Relaxed structures from a DFT study of Mn on Ti's site in TiO2 (I41/amd)

They can include metastable forms and reference structures, such as a clean host or a free molecule. Learned potentials proposed many of the starting structures, and made any amorphous part.

A periodic cell (MnO108Ti53, net moment 3 μB), relaxed in HSE06:
162
Lattice="-3.7593 7.5187 9.5863 -7.5187 3.7593 -9.5863 -13.1577 -1.8797 4.7931" pbc="T T T"
Ti -9.402 3.754 -7.196
O -11.276 3.752 -6.765
O -7.523 3.761 -6.771
O -13.151 3.763 -5.208
O -9.402 3.763 -5.211
Ti -15.033 3.754 -4.792
Ti -11.276 3.76 -4.774
Ti -7.522 3.758 -4.795
O -18.803 1.877 -4.384
O -15.042 1.872 -4.377
O -11.279 1.884 -4.368
O -7.523 1.879 -4.373
O -3.761 1.882 -4.374
O -7.517 5.635 -4.375
O -11.275 5.662 -4.345
O -18.796 3.754 -2.817
O -15.037 3.753 -2.817
O -11.281 3.763 -2.808
O -7.52 3.758 -2.817
O -11.279 7.541 -2.76
Ti -18.8 1.872 -2.404
Ti -15.035 1.869 -2.395
Ti -11.284 1.885 -2.388
Ti -7.52 1.878 -2.394
Ti -3.761 1.88 -2.396
Ti -15.037 5.632 -2.398
Ti -7.516 5.636 -2.396
Ti -11.279 5.662 -2.37
O -16.919 1.871 -1.98
O -13.16 1.877 -1.968
O -9.402 1.882 -1.971
O -5.642 1.883 -1.974
O -16.919 5.637 -1.98
O -13.163 5.635 -1.972
O -9.395 5.636 -1.97
O -11.279 9.398 -0.508
O -18.799 1.873 -0.426
O -15.038 1.866 -0.417
O -11.284 1.868 -0.411
O -7.519 1.879 -0.416
O -3.763 1.881 -0.417
O -18.797 5.639 -0.422
O -15.04 5.633 -0.419
O -11.28 5.63 -0.41
O -7.516 5.636 -0.417
Ti -16.922 1.881 -0.003
Ti -13.163 1.877 0.018
Ti -9.401 1.882 0.003
Ti -5.642 1.884 0.004
Ti -1.889 1.884 0.005
Ti -20.679 5.633 -0.001
Ti -16.92 5.64 -0.001
Ti -13.166 5.64 0.004
Ti -9.394 5.641 0.002
Ti -5.639 5.641 0.004
Ti -13.156 9.402 -0.032
O -9.394 0.002 0.42
O -5.626 0 0.418
O -1.872 0 0.413
O -13.162 3.748 0.422
O -16.917 3.758 0.418
O -9.399 3.758 0.423
O -5.633 3.761 0.427
O -16.906 7.523 0.412
O -13.153 7.519 0.408
O -9.407 7.52 0.409
O -13.16 -0.026 0.45
O -16.921 1.881 1.975
O -13.16 1.874 1.986
O -9.397 1.88 1.981
O -5.631 1.881 1.981
O -1.897 1.88 1.98
O -20.674 5.634 1.971
O -16.92 5.641 1.972
O -13.167 5.639 1.973
O -9.391 5.643 1.977
O -5.642 5.643 1.979
O -16.915 9.399 1.97
O -13.145 9.398 1.952
O -9.421 9.398 1.952
Ti -13.158 -0.028 2.425
Ti -9.393 -0.001 2.4
Ti -5.63 -0.004 2.397
Ti -13.159 3.749 2.399
Ti -16.917 3.759 2.396
Ti -9.396 3.759 2.399
Ti -5.632 3.761 2.406
Ti -20.699 7.519 2.371
Ti -16.923 7.524 2.39
Ti -13.162 7.52 2.387
Ti -9.401 7.523 2.389
O -15.043 0.006 2.824
O -11.273 0.004 2.823
O -7.513 -0.001 2.818
O -18.796 3.76 2.818
O -15.039 3.76 2.819
O -11.279 3.764 2.816
O -7.515 3.757 2.819
O -3.76 3.781 2.843
O -22.579 7.519 2.761
O -18.801 7.521 2.81
O -15.039 7.526 2.816
O -11.282 7.516 2.813
O -7.52 7.535 2.814
O -20.7 7.515 4.346
O -13.159 0.005 4.385
O -9.393 -0.003 4.376
O -16.917 3.763 4.375
O -13.159 3.756 4.375
O -9.399 3.755 4.373
O -5.637 3.765 4.386
O -16.923 7.518 4.37
O -13.162 7.52 4.37
O -9.403 7.524 4.367
Ti -11.272 -0.001 4.794
Ti -15.04 3.762 4.798
Ti -11.279 3.76 4.794
Ti -7.519 3.753 4.794
Ti -3.761 3.762 4.831
Ti -22.558 7.519 4.757
Ti -18.797 7.516 4.776
Ti -15.037 7.518 4.794
Ti -11.282 7.52 4.79
Ti -7.524 7.527 4.789
O -15.044 1.883 5.221
O -11.275 1.88 5.214
O -7.516 1.874 5.211
O -18.801 5.642 5.212
O -15.04 5.642 5.217
O -11.276 5.639 5.213
O -7.524 5.639 5.203
O -3.759 5.64 5.303
O -15.036 3.763 6.774
O -11.284 3.759 6.771
O -7.523 3.754 6.765
O -18.79 7.515 6.766
O -15.046 7.52 6.772
O -11.28 7.52 6.769
O -7.525 7.524 6.764
Ti -15.043 1.882 7.198
Ti -11.279 1.877 7.189
Ti -18.793 5.641 7.197
Ti -15.039 5.642 7.2
Ti -11.268 5.639 7.189
Ti -7.491 5.638 7.163
Mn -3.759 5.639 7.19
O -13.163 1.872 7.61
O -16.917 5.626 7.635
O -13.159 5.647 7.615
O -9.393 5.64 7.602
O -5.617 5.64 7.553
O -7.493 5.641 9.137
O -15.039 1.887 9.178
O -18.798 5.631 9.175
O -15.038 5.633 9.179
O -11.268 5.642 9.165
Ti -16.921 5.638 9.62
Ti -13.16 5.647 9.583
Ti -9.396 5.643 9.569
O -13.15 3.761 9.997
O -16.919 5.616 11.621
O -13.154 5.643 11.559

A periodic cell (MnO108Ti53, charge -1, net moment 4 μB), relaxed in HSE06:
162
Lattice="-3.7593 7.5187 9.5863 -7.5187 3.7593 -9.5863 -13.1577 -1.8797 4.7931" pbc="T T T"
Ti -9.397 3.743 -7.202
O -11.276 3.748 -6.781
O -7.517 3.764 -6.776
O -13.155 3.742 -5.215
O -9.394 3.74 -5.222
Ti -15.035 3.756 -4.793
Ti -11.273 3.753 -4.798
Ti -7.52 3.757 -4.799
O -18.797 1.877 -4.384
O -15.021 1.876 -4.37
O -11.267 1.861 -4.379
O -7.515 1.875 -4.375
O -3.753 1.885 -4.376
O -11.274 5.611 -4.403
O -7.525 5.632 -4.376
O -11.275 3.737 -2.833
O -18.801 3.756 -2.821
O -15.055 3.757 -2.818
O -7.513 3.754 -2.821
O -11.278 7.433 -2.825
Ti -18.798 1.865 -2.409
Ti -15.036 1.876 -2.397
Ti -11.278 1.878 -2.402
Ti -7.519 1.875 -2.398
Ti -3.762 1.881 -2.396
Ti -15.043 5.636 -2.396
Ti -11.278 5.637 -2.396
Ti -7.514 5.633 -2.396
O -16.92 1.872 -1.982
O -13.159 1.888 -1.984
O -9.397 1.875 -1.978
O -5.644 1.887 -1.972
O -16.927 5.632 -1.975
O -13.169 5.615 -1.977
O -9.387 5.614 -1.973
O -11.278 9.398 -0.495
O -18.798 1.876 -0.426
O -15.042 1.897 -0.424
O -11.277 1.898 -0.424
O -7.522 1.883 -0.418
O -3.766 1.873 -0.416
O -18.802 5.634 -0.419
O -11.277 5.639 -0.421
O -7.512 5.644 -0.416
O -15.046 5.651 -0.42
Ti -16.921 1.883 -0.005
Ti -13.159 1.889 -0.004
Ti -9.403 1.886 0
Ti -5.644 1.883 0.006
Ti -1.883 1.881 0.001
Ti -20.683 5.638 0.005
Ti -16.925 5.642 0.001
Ti -13.162 5.646 -0.007
Ti -9.398 5.644 -0.004
Ti -5.638 5.639 0.007
Ti -13.169 9.4 -0.049
O -13.161 0.03 0.394
O -9.412 0.008 0.421
O -5.656 0.004 0.425
O -1.877 -0.001 0.409
O -16.922 3.761 0.419
O -13.163 3.777 0.413
O -9.394 3.764 0.42
O -5.637 3.759 0.427
O -16.936 7.517 0.425
O -13.158 7.526 0.408
O -9.397 7.521 0.411
O -16.925 1.883 1.973
O -13.155 1.907 1.963
O -9.392 1.888 1.976
O -5.632 1.882 1.984
O -1.889 1.876 1.976
O -20.653 5.627 1.975
O -16.913 5.636 1.979
O -13.158 5.649 1.97
O -9.391 5.644 1.974
O -5.645 5.637 1.985
O -16.926 9.398 1.985
O -13.143 9.399 1.968
O -9.41 9.398 1.971
Ti -13.159 0.002 2.399
Ti -9.397 0.005 2.397
Ti -5.637 -0.003 2.398
Ti -16.914 3.758 2.4
Ti -13.155 3.765 2.391
Ti -9.391 3.767 2.398
Ti -5.625 3.759 2.411
Ti -20.676 7.517 2.397
Ti -16.916 7.517 2.403
Ti -13.154 7.529 2.386
Ti -9.392 7.531 2.39
O -15.049 0.028 2.821
O -11.27 0.029 2.821
O -7.517 0.016 2.819
O -18.792 3.753 2.823
O -15.036 3.764 2.819
O -11.275 3.773 2.816
O -7.516 3.762 2.823
O -3.76 3.77 2.824
O -22.472 7.519 2.826
O -18.775 7.515 2.834
O -15.03 7.525 2.814
O -11.273 7.517 2.813
O -7.516 7.527 2.819
O -13.159 0.006 4.376
O -9.394 -0.01 4.377
O -16.913 3.754 4.376
O -13.155 3.754 4.373
O -9.399 3.753 4.375
O -5.637 3.759 4.386
O -20.649 7.514 4.403
O -16.9 7.506 4.38
O -13.149 7.509 4.368
O -9.398 7.521 4.37
Ti -22.548 7.518 4.744
Ti -11.278 -0.001 4.79
Ti -15.034 3.759 4.799
Ti -11.279 3.759 4.794
Ti -7.519 3.759 4.798
Ti -3.76 3.751 4.844
Ti -18.79 7.513 4.799
Ti -15.032 7.512 4.794
Ti -11.278 7.514 4.789
Ti -7.521 7.521 4.794
O -15.041 1.878 5.218
O -11.273 1.879 5.213
O -7.51 1.875 5.21
O -18.778 5.633 5.224
O -15.029 5.63 5.219
O -11.273 5.636 5.215
O -7.525 5.639 5.212
O -3.76 5.639 5.291
O -15.037 3.754 6.775
O -11.292 3.756 6.772
O -7.548 3.75 6.767
O -18.786 7.516 6.782
O -15.044 7.51 6.774
O -11.283 7.517 6.769
O -7.547 7.529 6.767
Ti -15.051 1.873 7.198
Ti -11.287 1.872 7.19
Ti -18.781 5.637 7.203
Ti -15.048 5.635 7.201
Ti -11.284 5.635 7.197
Ti -7.521 5.639 7.189
Mn -3.76 5.64 7.192
O -13.164 1.872 7.614
O -16.919 5.623 7.619
O -13.168 5.638 7.618
O -9.425 5.636 7.624
O -5.725 5.64 7.617
O -15.041 1.878 9.177
O -18.797 5.636 9.179
O -15.045 5.639 9.18
O -11.296 5.644 9.175
O -7.548 5.642 9.193
Ti -16.919 5.649 9.637
Ti -13.165 5.642 9.595
Ti -9.409 5.639 9.591
O -13.158 3.758 10.009
O -13.135 5.65 11.565
O -16.918 5.726 11.557

A periodic cell (MnO108Ti53, charge -1, net moment 4 μB), relaxed in HSE06:
162
Lattice="-3.7593 7.5187 9.5863 -7.5187 3.7593 -9.5863 -13.1577 -1.8797 4.7931" pbc="T T T"
Ti -9.397 3.747 -7.201
O -11.277 3.748 -6.785
O -7.516 3.763 -6.777
O -13.158 3.737 -5.219
O -9.392 3.737 -5.223
Ti -15.037 3.755 -4.795
Ti -11.275 3.757 -4.802
Ti -7.52 3.756 -4.799
O -18.792 1.879 -4.381
O -15.028 1.874 -4.375
O -11.269 1.854 -4.385
O -7.514 1.873 -4.377
O -3.753 1.884 -4.374
O -11.275 5.603 -4.413
O -7.525 5.632 -4.376
O -11.274 3.727 -2.841
O -18.801 3.758 -2.818
O -15.056 3.755 -2.821
O -7.51 3.752 -2.823
O -11.277 7.405 -2.83
Ti -18.797 1.869 -2.407
Ti -15.035 1.875 -2.399
Ti -11.277 1.874 -2.408
Ti -7.517 1.874 -2.399
Ti -3.759 1.882 -2.394
Ti -15.041 5.634 -2.396
Ti -11.276 5.628 -2.399
Ti -7.516 5.632 -2.396
O -16.92 1.872 -1.982
O -13.159 1.885 -1.989
O -9.395 1.871 -1.981
O -5.641 1.883 -1.973
O -16.926 5.634 -1.976
O -13.17 5.602 -1.976
O -9.386 5.602 -1.971
O -18.797 1.877 -0.425
O -15.043 1.898 -0.427
O -11.275 1.9 -0.429
O -7.52 1.883 -0.42
O -3.765 1.873 -0.415
O -18.803 5.636 -0.418
O -11.276 5.64 -0.419
O -7.512 5.643 -0.416
O -15.047 5.652 -0.421
O -11.278 9.398 -0.449
Ti -16.92 1.884 -0.005
Ti -13.158 1.883 -0.009
Ti -9.402 1.886 -0.003
Ti -5.642 1.883 0.005
Ti -20.685 5.637 0.004
Ti -16.923 5.642 -0.002
Ti -13.16 5.64 -0.009
Ti -9.4 5.641 -0.004
Ti -5.639 5.639 0.006
Ti -13.173 9.398 -0.032
O -13.159 0.036 0.384
O -9.409 0.006 0.42
O -5.653 0.002 0.421
O -1.88 0.001 0.412
O -16.92 3.761 0.418
O -13.163 3.78 0.411
O -9.392 3.763 0.421
O -5.636 3.759 0.426
O -16.931 7.518 0.421
O -13.162 7.525 0.411
O -9.392 7.518 0.415
O -16.927 1.884 1.972
O -13.155 1.913 1.957
O -9.391 1.887 1.974
O -5.633 1.881 1.982
O -1.887 1.878 1.979
O -20.668 5.629 1.977
O -16.917 5.638 1.976
O -13.155 5.649 1.972
O -9.391 5.642 1.977
O -5.645 5.637 1.982
O -16.926 9.397 1.979
O -13.147 9.399 1.971
O -9.405 9.397 1.973
Ti -13.159 0.011 2.396
Ti -9.398 0.005 2.397
Ti -5.637 -0.004 2.396
Ti -16.914 3.759 2.399
Ti -13.155 3.765 2.389
Ti -9.389 3.764 2.4
Ti -5.621 3.759 2.41
Ti -20.69 7.518 2.395
Ti -16.922 7.518 2.399
Ti -13.155 7.524 2.387
Ti -9.389 7.525 2.393
O -15.049 0.04 2.824
O -11.269 0.039 2.823
O -7.519 0.012 2.815
O -18.794 3.756 2.82
O -15.037 3.767 2.817
O -11.274 3.771 2.817
O -7.514 3.761 2.824
O -3.76 3.773 2.823
O -22.51 7.519 2.826
O -18.788 7.516 2.824
O -15.033 7.523 2.812
O -11.273 7.519 2.813
O -7.514 7.525 2.822
O -13.158 0.007 4.379
O -9.394 -0.008 4.377
O -16.914 3.754 4.374
O -13.156 3.753 4.372
O -9.397 3.754 4.376
O -5.635 3.761 4.385
O -20.659 7.513 4.391
O -16.908 7.505 4.374
O -13.151 7.505 4.368
O -9.396 7.517 4.372
Ti -15.039 0.004 4.795
Ti -11.28 0.002 4.79
Ti -15.034 3.76 4.797
Ti -11.279 3.759 4.792
Ti -7.515 3.757 4.797
Ti -22.544 7.517 4.762
Ti -18.79 7.512 4.794
Ti -15.032 7.514 4.789
Ti -11.277 7.514 4.787
Ti -7.517 7.522 4.795
Ti -3.76 3.763 4.853
O -15.043 1.879 5.219
O -11.273 1.88 5.215
O -7.509 1.875 5.21
O -18.783 5.634 5.22
O -15.034 5.629 5.217
O -11.273 5.635 5.214
O -7.521 5.639 5.216
O -3.76 5.639 5.312
O -15.034 3.755 6.774
O -11.291 3.757 6.772
O -7.533 3.751 6.771
O -18.789 7.515 6.777
O -15.044 7.507 6.771
O -11.28 7.516 6.768
O -7.531 7.527 6.771
Ti -15.054 1.875 7.199
Ti -11.287 1.874 7.192
Ti -18.777 5.636 7.203
Ti -15.05 5.634 7.199
Ti -11.281 5.635 7.195
Ti -7.507 5.639 7.189
Mn -3.76 5.639 7.255
O -13.164 1.873 7.615
O -16.918 5.621 7.618
O -13.166 5.64 7.618
O -9.414 5.636 7.617
O -5.687 5.638 7.617
O -15.042 1.881 9.177
O -18.794 5.634 9.178
O -15.044 5.635 9.179
O -11.29 5.642 9.172
O -7.538 5.642 9.182
Ti -16.919 5.637 9.646
Ti -13.169 5.643 9.591
Ti -9.41 5.64 9.585
O -13.159 3.758 10.01
O -13.15 5.647 11.566
O -16.919 5.752 11.552

A periodic cell (MnO108Ti53, charge -2, net moment 5 μB), relaxed in HSE06:
162
Lattice="-3.7593 7.5187 9.5863 -7.5187 3.7593 -9.5863 -13.1577 -1.8797 4.7931" pbc="T T T"
Ti -9.402 3.744 -7.19
O -11.284 3.777 -6.784
O -7.513 3.758 -6.771
O -13.168 3.74 -5.22
O -9.392 3.74 -5.217
Ti -15.044 3.765 -4.793
Ti -11.282 3.775 -4.805
Ti -7.52 3.763 -4.797
O -18.771 1.888 -4.357
O -15.019 1.889 -4.366
O -11.271 1.862 -4.384
O -7.509 1.877 -4.376
O -3.755 1.884 -4.374
O -11.281 5.591 -4.427
O -7.523 5.636 -4.374
O -11.278 7.426 -2.9
O -11.277 3.74 -2.835
O -18.807 3.767 -2.813
O -15.052 3.767 -2.816
O -7.516 3.757 -2.819
Ti -18.79 1.872 -2.394
Ti -15.033 1.887 -2.397
Ti -11.275 1.891 -2.415
Ti -7.518 1.877 -2.402
Ti -3.756 1.876 -2.396
Ti -15.038 5.645 -2.391
Ti -7.52 5.64 -2.396
Ti -11.279 5.661 -2.433
O -16.917 1.899 -1.971
O -13.159 1.886 -1.994
O -9.395 1.877 -1.986
O -5.642 1.882 -1.978
O -16.924 5.638 -1.968
O -13.166 5.628 -1.977
O -9.392 5.624 -1.977
O -18.795 1.885 -0.412
O -15.041 1.91 -0.423
O -11.27 1.911 -0.433
O -7.523 1.884 -0.425
O -3.765 1.874 -0.418
O -18.804 5.634 -0.415
O -7.516 5.642 -0.419
O -15.045 5.651 -0.416
O -11.276 5.666 -0.425
O -11.279 9.398 -0.204
Ti -16.915 1.884 0.002
Ti -13.154 1.876 -0.01
Ti -9.405 1.883 -0.004
Ti -5.644 1.877 -0.001
Ti -20.684 5.65 0.004
Ti -16.921 5.645 0.005
Ti -13.151 5.643 -0.001
Ti -9.41 5.646 -0.003
Ti -5.643 5.64 0.005
Ti -13.128 9.395 0.009
Ti -9.439 9.399 0.009
O -9.411 0.007 0.417
O -5.67 0.003 0.424
O -1.909 0.004 0.429
O -13.155 0.056 0.363
O -16.922 3.763 0.426
O -13.155 3.788 0.415
O -9.394 3.766 0.416
O -5.645 3.757 0.413
O -16.949 7.51 0.434
O -13.185 7.517 0.437
O -9.367 7.514 0.437
O -16.92 1.882 1.978
O -13.158 1.907 1.957
O -9.398 1.886 1.969
O -5.659 1.879 1.972
O -1.855 1.879 1.973
O -20.662 5.632 1.978
O -16.915 5.634 1.987
O -13.146 5.643 1.985
O -9.414 5.635 1.979
O -5.638 5.633 1.979
O -16.924 9.399 1.995
O -13.183 9.401 2.021
O -9.365 9.4 2.023
Ti -13.158 -0.015 2.358
Ti -9.405 0 2.392
Ti -5.647 -0.005 2.398
Ti -16.915 3.758 2.403
Ti -13.155 3.757 2.388
Ti -9.394 3.765 2.395
Ti -5.632 3.752 2.395
Ti -20.699 7.519 2.434
Ti -16.929 7.515 2.416
Ti -13.163 7.519 2.403
Ti -9.386 7.525 2.403
O -15.044 0.017 2.814
O -11.275 0.023 2.816
O -7.527 0.014 2.817
O -3.761 3.726 2.771
O -18.795 3.756 2.82
O -15.037 3.764 2.816
O -11.277 3.758 2.82
O -7.527 3.769 2.814
O -18.778 7.517 2.836
O -15.034 7.509 2.819
O -11.272 7.527 2.82
O -7.519 7.493 2.821
O -22.464 7.518 2.901
O -13.158 -0.021 4.367
O -9.401 -0.003 4.374
O -16.915 3.749 4.376
O -5.648 3.733 4.357
O -13.156 3.754 4.376
O -9.398 3.759 4.375
O -20.629 7.521 4.428
O -16.9 7.511 4.385
O -13.149 7.507 4.38
O -9.392 7.511 4.384
Ti -15.029 -0.006 4.79
Ti -11.288 -0.001 4.792
Ti -15.035 3.76 4.798
Ti -11.281 3.761 4.794
Ti -7.519 3.769 4.796
Ti -3.761 3.799 4.785
Ti -18.813 7.522 4.806
Ti -15.042 7.523 4.794
Ti -11.279 7.515 4.789
Ti -7.514 7.51 4.797
O -3.76 5.639 4.998
O -15.03 1.873 5.203
O -11.278 1.878 5.212
O -7.517 1.881 5.214
O -18.778 5.632 5.218
O -15.027 5.629 5.207
O -11.274 5.636 5.211
O -7.498 5.638 5.22
O -15.047 3.752 6.767
O -11.278 3.758 6.767
O -7.542 3.755 6.771
O -18.815 7.524 6.785
O -15.028 7.515 6.769
O -11.284 7.517 6.771
O -7.537 7.525 6.773
Ti -15.044 1.867 7.184
Ti -11.285 1.875 7.193
Ti -18.782 5.642 7.191
Ti -15.038 5.643 7.184
Ti -11.277 5.636 7.2
Ti -7.505 5.639 7.229
Mn -3.764 5.642 7.19
O -13.155 1.895 7.608
O -13.163 5.626 7.602
O -9.426 5.639 7.63
O -16.92 5.663 7.566
O -5.738 5.637 7.695
O -15.037 5.665 9.15
O -15.033 1.848 9.151
O -11.308 5.636 9.172
O -7.576 5.635 9.224
O -18.801 5.667 9.158
Ti -16.914 5.608 9.578
Ti -13.162 5.632 9.588
Ti -9.395 5.635 9.598
O -13.186 3.757 10.013
O -16.916 5.738 11.479
O -13.147 5.647 11.564

A periodic cell (MnO108Ti53, net moment 3 μB), relaxed in DD-r2SCAN (16.6% exact exchange):
162
Lattice="-3.7584 7.5168 9.5413 -7.5168 3.7584 -9.5413 -13.1544 -1.8792 4.7706" pbc="T T T"
Ti -9.399 3.754 -7.162
O -11.273 3.751 -6.74
O -7.521 3.762 -6.746
O -13.148 3.763 -5.177
O -9.399 3.763 -5.18
Ti -15.029 3.753 -4.77
Ti -11.273 3.76 -4.752
Ti -7.52 3.758 -4.773
O -18.799 1.877 -4.371
O -15.039 1.872 -4.363
O -11.276 1.885 -4.354
O -7.522 1.879 -4.36
O -3.76 1.882 -4.36
O -7.515 5.635 -4.361
O -11.273 5.661 -4.331
O -18.79 3.754 -2.797
O -15.033 3.752 -2.797
O -11.278 3.763 -2.788
O -7.518 3.758 -2.797
O -11.277 7.541 -2.739
Ti -18.795 1.872 -2.393
Ti -15.031 1.869 -2.384
Ti -11.281 1.885 -2.377
Ti -7.518 1.878 -2.383
Ti -3.76 1.88 -2.385
Ti -15.034 5.632 -2.387
Ti -7.515 5.635 -2.385
Ti -11.276 5.661 -2.359
O -16.915 1.869 -1.977
O -13.157 1.876 -1.965
O -9.399 1.881 -1.968
O -5.64 1.883 -1.972
O -16.914 5.636 -1.977
O -13.159 5.634 -1.969
O -9.393 5.635 -1.968
O -11.277 9.395 -0.5
O -18.795 1.873 -0.417
O -15.034 1.865 -0.408
O -11.281 1.868 -0.402
O -7.517 1.879 -0.407
O -3.761 1.881 -0.409
O -18.792 5.638 -0.413
O -15.036 5.632 -0.41
O -11.277 5.629 -0.4
O -7.514 5.635 -0.408
Ti -16.918 1.881 -0.003
Ti -13.16 1.875 0.019
Ti -9.399 1.882 0.003
Ti -5.64 1.884 0.004
Ti -1.888 1.884 0.005
Ti -20.673 5.633 -0.001
Ti -16.916 5.64 -0.001
Ti -13.163 5.638 0.005
Ti -9.392 5.639 0.002
Ti -5.637 5.64 0.004
Ti -13.152 9.399 -0.033
O -13.158 -0.026 0.442
O -9.391 0.002 0.412
O -5.624 0 0.409
O -1.871 0.001 0.404
O -13.159 3.747 0.414
O -16.913 3.758 0.409
O -9.397 3.758 0.414
O -5.632 3.761 0.419
O -16.902 7.522 0.403
O -13.149 7.517 0.4
O -9.405 7.518 0.4
O -13.141 9.396 1.949
O -9.42 9.396 1.948
O -16.917 1.881 1.973
O -13.156 1.872 1.984
O -9.395 1.88 1.978
O -5.628 1.881 1.979
O -1.897 1.88 1.978
O -20.67 5.634 1.969
O -16.916 5.64 1.97
O -13.164 5.638 1.971
O -9.388 5.642 1.975
O -5.642 5.642 1.977
O -16.911 9.398 1.967
Ti -13.155 -0.028 2.414
Ti -9.391 -0.001 2.388
Ti -5.628 -0.003 2.385
Ti -13.156 3.748 2.388
Ti -16.913 3.759 2.385
Ti -9.394 3.759 2.388
Ti -5.631 3.761 2.395
Ti -20.695 7.517 2.36
Ti -16.919 7.522 2.378
Ti -13.159 7.518 2.376
Ti -9.399 7.522 2.378
O -22.575 7.518 2.74
O -15.039 0.006 2.804
O -11.271 0.003 2.803
O -7.511 -0.001 2.798
O -18.792 3.759 2.798
O -15.036 3.759 2.799
O -11.276 3.764 2.796
O -7.513 3.756 2.799
O -3.759 3.782 2.824
O -18.797 7.519 2.789
O -15.036 7.526 2.796
O -11.279 7.513 2.793
O -7.518 7.534 2.794
O -20.695 7.514 4.332
O -13.156 0.006 4.371
O -9.391 -0.003 4.362
O -16.913 3.763 4.361
O -13.156 3.756 4.362
O -9.397 3.755 4.36
O -5.636 3.765 4.372
O -16.919 7.517 4.356
O -13.159 7.519 4.356
O -9.4 7.523 4.353
Ti -22.555 7.517 4.734
Ti -11.269 0 4.772
Ti -15.036 3.762 4.775
Ti -11.277 3.759 4.771
Ti -7.517 3.752 4.771
Ti -3.76 3.762 4.808
Ti -18.794 7.514 4.753
Ti -15.034 7.517 4.771
Ti -11.279 7.518 4.767
Ti -7.522 7.525 4.767
O -15.041 1.883 5.19
O -11.272 1.88 5.183
O -7.515 1.874 5.18
O -18.797 5.641 5.181
O -15.037 5.641 5.186
O -11.273 5.639 5.181
O -7.523 5.638 5.171
O -3.758 5.638 5.272
O -15.031 3.762 6.749
O -11.282 3.759 6.746
O -7.521 3.753 6.74
O -18.785 7.514 6.741
O -15.043 7.518 6.747
O -11.277 7.518 6.744
O -7.523 7.522 6.739
Ti -7.489 5.637 7.129
Ti -15.039 1.882 7.165
Ti -11.276 1.877 7.155
Ti -18.788 5.64 7.163
Ti -15.036 5.641 7.166
Ti -11.265 5.638 7.155
Mn -3.759 5.638 7.157
O -5.613 5.639 7.509
O -13.159 1.871 7.568
O -16.913 5.623 7.593
O -13.155 5.647 7.572
O -9.39 5.639 7.559
O -15.035 1.888 9.142
O -18.793 5.629 9.138
O -15.034 5.632 9.143
O -11.265 5.641 9.129
O -7.491 5.64 9.101
Ti -13.155 5.646 9.538
Ti -9.392 5.642 9.524
Ti -16.917 5.635 9.575
O -13.146 3.76 9.943
O -13.151 5.642 11.512
O -16.915 5.613 11.574
